Relaxed point defects in Sr3Y4O9 (C2/m)

Each is one defect in a periodic cell, named by the atoms that it adds and removes. Nearby atoms may have rearranged, and its site needn't be the most stable one. Unless it was free, the lattice is the bulk crystal's, which may come from another functional.

Ca in place of one Y atom (CaO45Sr15Y19, charge +1), loosely relaxed in r2SCAN:
80
Lattice="-5.707 8.427 -0.0845 -5.707 -8.427 -0.0845 -2.9489 0 12.6062" pbc="T T T"
Sr -5.707 -5.05 -0.081
Sr -5.695 1.68 -0.038
O -7.462 -0.004 0.53
O -7.457 -3.379 0.565
O -1.764 -1.685 0.572
O -1.775 1.703 0.593
O -7.444 3.381 0.596
Y -8.707 -1.682 1.485
Y -8.729 1.683 1.499
Y -3.031 -3.346 1.582
Y -3.011 -0.004 1.556
Y -3.024 3.376 1.63
O -10.172 -0.008 1.891
O -4.482 -5.049 2.019
O -4.49 -1.668 2.016
O -4.487 5.06 2.012
O -4.485 1.694 2.161
O -1.8 -0.006 3.326
O -7.679 -1.688 3.434
O -7.648 1.676 3.436
O -7.683 5.114 3.433
Sr -5.862 -6.723 3.515
O -7.712 -5.09 3.503
Sr -5.886 -3.389 3.508
Sr -5.965 3.444 3.476
Sr -5.81 6.744 3.457
Sr -5.863 -0.053 3.582
O -10.137 -3.436 5.003
O -10.195 -0.009 4.973
O -10.16 3.372 5.011
O -4.534 -1.796 5.05
Ca -2.74 -0.22 5.263
Y -8.739 -1.692 5.368
Y -8.73 1.665 5.354
Y -8.72 5.053 5.402
Y -8.616 -5.083 5.497
O -4.427 1.211 5.586
O -7.199 -3.371 6.239
O -7.237 0.02 6.243
O -7.196 3.372 6.171
O -7.089 -6.661 6.263
O -7.131 6.677 6.291
Y -5.729 -1.691 6.942
O -4.258 0.43 6.914
Y -11.383 0.033 6.963
Y -5.641 5.116 7.042
Y -5.619 -5.056 7.086
Y -5.929 1.876 7.213
O -9.896 -1.669 7.354
O -9.875 1.69 7.378
O -4.195 -3.293 7.462
O -4.237 3.366 7.452
Sr -8.459 -6.697 8.86
Sr -8.461 -3.35 8.929
O -6.663 -1.648 8.941
O -12.406 0.007 8.913
Sr -8.525 -0.02 8.907
Sr -8.388 6.674 8.943
O -6.678 -5.04 9.027
Sr -8.566 3.381 9
O -6.677 4.986 9.007
O -6.8 1.698 9.115
O -9.862 -5.064 10.41
O -9.873 -1.692 10.414
O -4.163 0.007 10.351
O -9.867 5.049 10.423
O -9.876 1.696 10.461
Y -11.326 -3.387 10.857
Y -5.623 -1.687 10.887
Y -11.334 0.005 10.857
Y -11.353 3.371 10.886
Y -5.623 1.695 10.976
O -12.617 -1.689 11.756
O -12.604 1.689 11.819
O -6.904 -3.359 11.865
O -6.88 -0.002 11.888
O -6.895 3.368 11.924
Sr -8.644 -1.682 12.517
Sr -8.654 5.062 12.52
Sr -2.954 0.003 12.569

Ca in place of one Y atom (CaO45Sr15Y19, charge +3), loosely relaxed in r2SCAN:
80
Lattice="-5.707 8.427 -0.0845 -5.707 -8.427 -0.0845 -2.9489 0 12.6062" pbc="T T T"
Sr -5.682 1.701 -0.083
O -7.454 -3.372 0.547
O -1.765 -1.674 0.607
O -1.775 1.701 0.602
O -7.436 3.391 0.584
O -7.402 0.007 0.663
Y -8.748 -1.704 1.463
Y -8.748 1.722 1.476
Y -3.012 -3.356 1.575
Y -2.98 0.01 1.634
Y -3.01 3.382 1.591
O -10.198 0.007 1.908
O -4.508 -5.024 2.009
O -4.5 -1.69 2.03
O -4.518 5.047 1.999
O -4.491 1.719 2.092
Sr -6.1 -0.011 3.122
O -7.657 -5.065 3.432
O -7.744 -1.747 3.415
O -7.721 1.75 3.429
Sr -5.941 3.446 3.424
O -7.695 5.121 3.443
Sr -5.841 -6.721 3.541
Sr -5.89 -3.375 3.474
O -1.846 0.022 3.463
Sr -5.835 6.755 3.526
O -10.107 -3.404 4.984
O -4.771 -1.079 5.025
O -10.177 0.014 4.995
O -10.117 3.437 5.002
O -4.837 0.391 5.207
Y -8.499 -4.927 5.42
Y -8.7 -1.64 5.39
Y -8.708 1.678 5.389
Y -8.538 4.984 5.436
Ca -2.663 -0.029 5.507
O -7.088 -6.633 6.24
O -7.157 -3.343 6.201
O -7.16 3.361 6.169
O -7.084 6.637 6.255
O -7.356 0.007 6.416
Y -11.329 0.007 6.995
Y -5.592 5.028 7.04
Y -5.595 -5.022 7.068
Y -5.776 1.635 7.147
Y -5.742 -1.625 7.151
O -4.181 -3.216 7.332
O -4.193 3.194 7.253
O -9.884 -1.711 7.37
O -9.884 1.719 7.38
O -4.258 0.028 7.683
Sr -8.435 -6.708 8.864
O -12.366 0.017 8.923
Sr -8.505 0.007 8.906
Sr -8.41 6.723 8.887
O -6.65 -5.001 9.002
Sr -8.467 -3.356 8.954
O -6.719 -1.688 9.05
O -6.71 1.693 9.037
Sr -8.469 3.376 8.971
O -6.639 5.01 8.986
O -9.856 -5.041 10.377
O -9.865 -1.673 10.422
O -9.857 1.699 10.438
O -9.854 5.061 10.388
O -4.123 0.004 10.453
Y -11.336 -3.362 10.849
Y -11.337 0.013 10.844
Y -11.335 3.38 10.856
Y -5.627 -1.685 10.96
Y -5.624 1.709 10.961
O -12.587 -1.663 11.806
O -12.577 1.689 11.827
O -6.882 -3.368 11.893
O -6.865 0.012 11.905
O -6.888 3.381 11.879
Sr -8.662 -8.414 12.52
Sr -8.654 -5.051 12.505
Sr -8.637 -1.68 12.494
Sr -8.651 5.073 12.498

Ca in place of one Y atom (CaO45Sr15Y19, atomic moments summing to 0.9 μB), loosely relaxed in r2SCAN:
80
Lattice="-5.707 8.427 -0.0845 -5.707 -8.427 -0.0845 -2.9489 0 12.6062" pbc="T T T"
Sr -0.049 -0.004 0.04
O -7.481 -3.369 0.524
O -7.471 -0.004 0.538
O -7.482 3.361 0.524
O -1.771 -1.741 0.56
O -1.77 1.73 0.561
Y -8.734 -1.696 1.506
Y -8.734 1.689 1.506
Y -3.02 -3.354 1.578
Ca -3.011 -0.007 1.601
Y -3.017 3.346 1.577
O -10.193 -0.004 1.944
O -4.488 -5.066 2.015
O -4.571 -1.767 2.036
O -4.57 1.755 2.037
O -4.488 5.056 2.015
O -7.678 -5.072 3.426
O -7.675 -1.692 3.437
O -7.674 1.683 3.437
O -7.68 5.066 3.427
Sr -5.876 -6.748 3.534
Sr -5.892 -3.39 3.526
Sr -5.874 -0.007 3.499
Sr -5.895 3.387 3.526
Sr -5.875 6.742 3.534
O -1.912 -0.004 3.581
O -10.158 -3.367 4.998
O -10.154 0 5.009
O -10.158 3.366 4.998
O -4.451 -1.682 5.059
O -4.451 1.682 5.057
Y -8.687 -5.05 5.379
Y -8.686 -1.683 5.387
Y -8.686 1.681 5.388
Y -8.69 5.052 5.38
Y -2.953 -0.001 5.46
O -7.168 -6.733 6.23
O -7.17 -3.374 6.206
O -7.166 -0.002 6.209
O -7.171 3.373 6.207
O -7.167 6.73 6.229
Y -5.661 -1.687 7.037
Y -11.352 0 6.982
Y -5.661 1.686 7.037
Y -5.659 -5.055 7.053
Y -5.657 5.056 7.053
O -4.185 -3.363 7.435
O -9.887 -1.689 7.375
O -4.189 0 7.439
O -9.888 1.689 7.376
O -4.184 3.362 7.433
Sr -8.477 -6.742 8.908
Sr -8.472 -3.378 8.911
O -12.396 -0.002 8.917
Sr -8.47 3.376 8.909
Sr -8.477 6.739 8.908
O -6.688 -5.062 8.996
O -6.675 -1.706 8.973
Sr -8.434 -0.004 8.968
O -6.676 1.702 8.973
O -6.687 5.061 8.996
O -9.872 -5.043 10.396
O -9.878 -1.687 10.418
O -9.876 1.679 10.418
O -9.872 5.034 10.396
O -4.157 -0.004 10.493
Y -11.351 -3.382 10.85
Y -11.353 3.374 10.849
Y -5.635 -1.688 10.931
Y -11.373 -0.004 10.861
Y -5.635 1.679 10.931
O -6.982 -0.004 11.721
O -12.617 -1.686 11.801
O -12.617 1.678 11.801
O -6.916 -3.369 11.865
O -6.915 3.361 11.865
Sr -8.661 -5.053 12.515
Sr -8.657 -1.683 12.52
Sr -8.656 1.674 12.519
Sr -8.66 5.045 12.515

Ca in place of one Y atom (CaO45Sr15Y19, charge +2, atomic moments summing to 0.9 μB), loosely relaxed in r2SCAN:
80
Lattice="-5.707 8.427 -0.0845 -5.707 -8.427 -0.0845 -2.9489 0 12.6062" pbc="T T T"
Sr -5.662 4.993 -0.084
O -7.422 -3.417 0.574
O -1.706 -1.814 0.558
O -7.411 -0.054 0.575
O -1.722 1.671 0.587
O -7.413 3.292 0.573
Ca -3.028 -0.15 1.228
Y -8.704 -1.725 1.487
Y -8.7 1.625 1.498
Y -2.969 -3.439 1.559
Y -2.891 3.353 1.589
O -4.456 -5.129 2.025
O -4.551 -1.819 1.973
O -10.219 -0.058 1.953
O -4.445 4.966 2.049
O -4.282 1.541 2.388
O -3.395 0.7 3.249
O -7.643 1.683 3.436
O -7.647 5.174 3.424
Sr -5.765 -6.67 3.531
O -7.612 -5.081 3.458
Sr -5.879 -3.372 3.522
O -7.702 -1.714 3.451
Sr -5.891 -0.067 3.548
Sr -5.701 6.659 3.536
Sr -5.922 3.393 3.632
O -10.166 -3.304 5.004
O -10.174 0.037 4.976
O -10.157 3.393 4.964
O -4.472 -1.635 5.065
O -4.54 1.844 5.197
Y -8.675 -4.974 5.395
Y -8.672 -1.622 5.426
Y -8.679 1.719 5.4
Y -8.694 5.118 5.381
Y -3.126 0.107 5.545
O -7.196 -6.737 6.139
O -7.199 6.841 6.114
O -7.18 -3.334 6.237
O -7.178 0.034 6.236
O -7.175 3.424 6.191
Y -11.385 0.046 6.943
Y -5.642 -5.022 7.04
Y -5.679 -1.666 7.055
Y -5.706 1.762 7.107
Y -5.657 5.114 7.067
O -9.9 1.723 7.348
O -4.189 -3.331 7.42
O -9.91 -1.64 7.374
O -4.195 0.055 7.417
O -4.191 3.439 7.468
Sr -8.462 -6.739 8.918
Sr -8.454 -3.39 8.895
O -12.39 -0.009 8.909
Sr -8.462 0.002 8.93
Sr -8.502 3.382 8.887
Sr -8.474 6.74 8.902
O -6.658 -5.079 8.991
O -6.682 -1.698 8.982
O -6.707 1.72 9.03
O -6.693 5.057 9.004
O -9.852 -5.085 10.403
O -9.856 -1.747 10.401
O -9.836 4.992 10.398
O -4.149 -0.045 10.48
O -9.828 1.63 10.463
Y -11.34 -3.441 10.837
Y -11.339 -0.038 10.834
Y -11.306 3.32 10.835
Y -5.592 -1.76 10.882
Y -5.598 1.641 10.929
O -12.555 -1.732 11.816
O -6.945 -0.052 11.761
O -12.568 1.628 11.798
O -6.857 -3.426 11.877
O -6.857 3.297 11.962
Sr -8.603 -5.114 12.495
Sr -8.647 -1.769 12.467
Sr -8.634 1.626 12.511
Sr -8.645 8.373 12.515

Ca in place of one Y atom (CaO90Sr30Y39, charge -1), relaxed in r2SCAN:
160
Lattice="11.414 6.7416 0.169 2.9489 -3.3708 -12.6062 -11.414 10.1124 -0.169" pbc="T T T"
Sr 2.944 6.739 -12.599
O -4.514 3.373 -12.057
O -4.523 6.742 -12.07
O 1.194 -1.685 -11.972
O 1.191 1.684 -11.971
O 1.187 5.047 -11.992
O 1.187 8.437 -11.995
O 1.19 11.799 -11.977
O 6.899 -0.001 -11.885
O 6.9 3.37 -11.887
O 6.902 6.742 -11.884
Y -5.779 5.058 -11.098
Y -5.779 8.424 -11.099
Y -0.076 0.001 -11.02
Y -0.08 3.374 -11.021
Y -0.067 6.741 -11.013
Y -0.078 10.109 -11.02
Y 5.631 1.686 -10.931
Y 11.339 3.371 -10.851
Y 5.629 5.056 -10.929
Y 5.628 8.428 -10.93
O -7.247 6.742 -10.671
O -1.539 1.681 -10.589
O -1.539 5.054 -10.593
O -1.537 8.43 -10.593
O 4.169 -0.002 -10.501
O 4.168 3.367 -10.5
O 4.181 6.742 -10.504
O 4.169 10.118 -10.503
O 9.877 1.69 -10.42
O 9.876 5.055 -10.416
O -4.723 5.065 -9.171
O 1.038 6.743 -9.169
O -4.725 8.419 -9.171
O 0.987 -0.003 -9.091
Sr -2.931 3.378 -9.071
O 0.978 3.362 -9.094
Sr -2.928 10.105 -9.071
O 0.982 10.122 -9.095
O 0.989 13.485 -9.092
Sr 2.78 -1.685 -8.985
Sr 2.772 1.689 -8.98
O 6.689 1.687 -9.003
Sr 2.755 5.061 -8.979
O 6.695 5.055 -9.003
Sr -2.893 6.742 -9.029
Sr 2.758 8.423 -8.98
O 6.687 8.424 -9.003
Sr 2.777 11.794 -8.978
Sr 8.485 3.368 -8.901
Sr 8.482 6.745 -8.902
O -7.218 6.745 -7.613
O -1.513 1.678 -7.526
O -1.599 4.976 -7.538
O 4.193 6.739 -7.452
O -1.595 8.508 -7.539
O -1.51 11.806 -7.528
O 4.195 -0.003 -7.446
O 4.204 3.363 -7.443
O 9.905 5.057 -7.36
O 4.203 10.122 -7.443
Y -5.742 5.058 -7.212
Ca -0.049 6.742 -7.158
Y -5.741 8.427 -7.212
Y -0.038 0.012 -7.133
Y -0.055 3.416 -7.137
Y -0.051 10.068 -7.137
Y -0.036 13.473 -7.132
Y 5.668 1.682 -7.044
Y 5.659 5.055 -7.049
Y 5.659 8.43 -7.046
O -9.935 8.427 -6.47
O -4.243 6.743 -6.382
O -4.249 10.127 -6.376
O 1.479 1.669 -6.301
O 1.519 4.989 -6.287
O 1.52 8.493 -6.286
O 1.481 11.816 -6.301
O 7.185 3.374 -6.221
O 7.181 6.739 -6.222
O 7.16 10.097 -6.205
Y -2.701 5.067 -5.564
Y -2.7 8.416 -5.566
Y -2.71 11.791 -5.563
Y 2.993 0.003 -5.474
Y 2.985 3.375 -5.476
Y 2.954 6.741 -5.509
Y 2.986 10.109 -5.475
Y 2.995 13.481 -5.473
Y 8.699 5.057 -5.393
Y 8.698 8.433 -5.393
O -1.238 3.363 -5.151
O -6.951 8.428 -5.246
O -1.234 10.119 -5.151
O -1.244 13.486 -5.162
O 4.47 1.678 -5.075
O 4.464 5.061 -5.082
O -1.287 6.741 -5.131
O 4.458 8.418 -5.082
O 4.47 11.809 -5.074
O 10.168 6.741 -4.992
Sr -5.523 6.741 -3.708
Sr -5.522 10.115 -3.709
Sr 0.177 1.688 -3.624
O -3.75 5.046 -3.596
Sr 0.174 5.061 -3.641
Sr 5.864 6.742 -3.555
O -3.747 8.432 -3.6
Sr 0.177 8.424 -3.64
O -3.737 11.808 -3.608
Sr 0.18 11.795 -3.622
Sr 0.177 15.169 -3.622
O 1.966 -0.001 -3.518
O 1.967 3.366 -3.511
Sr 5.881 3.373 -3.539
O 1.969 6.741 -3.528
O 1.969 10.119 -3.51
Sr 5.882 10.11 -3.547
O 1.968 13.485 -3.516
O 7.669 5.061 -3.439
O 7.67 8.419 -3.435
O -6.927 8.426 -2.193
O -6.923 11.801 -2.192
O -1.217 3.367 -2.108
O -1.212 6.737 -2.105
O -1.211 10.115 -2.108
O -1.215 13.49 -2.113
O 4.488 5.058 -2.023
O 4.489 8.426 -2.022
O 4.488 11.796 -2.022
O 10.197 6.743 -1.941
Y -8.385 10.114 -1.76
Y -2.677 5.057 -1.682
Y -2.675 8.427 -1.681
Y -2.677 11.797 -1.676
Y 3.027 3.371 -1.588
Y 3.024 6.743 -1.597
Y 3.026 10.113 -1.586
Y 3.029 13.482 -1.589
Y 8.732 5.057 -1.51
Y 8.733 8.427 -1.508
O -3.952 6.739 -0.73
O -3.956 10.114 -0.75
O -3.954 13.487 -0.732
O 1.757 1.686 -0.638
O 1.763 5.058 -0.634
O 7.466 6.742 -0.552
O 1.762 8.426 -0.633
O 7.467 10.11 -0.553
O 1.757 11.797 -0.635
O 1.758 15.169 -0.642
Sr -5.705 5.057 -0.087
Sr -5.701 8.431 -0.088
Sr -5.703 11.793 -0.085
Sr 0.001 0 -0.003
Sr 0.001 3.373 -0.004
Sr 0 6.741 -0.002
Sr 0.001 13.485 -0.003
Sr 5.707 5.056 0.083
Sr 5.708 8.427 0.084
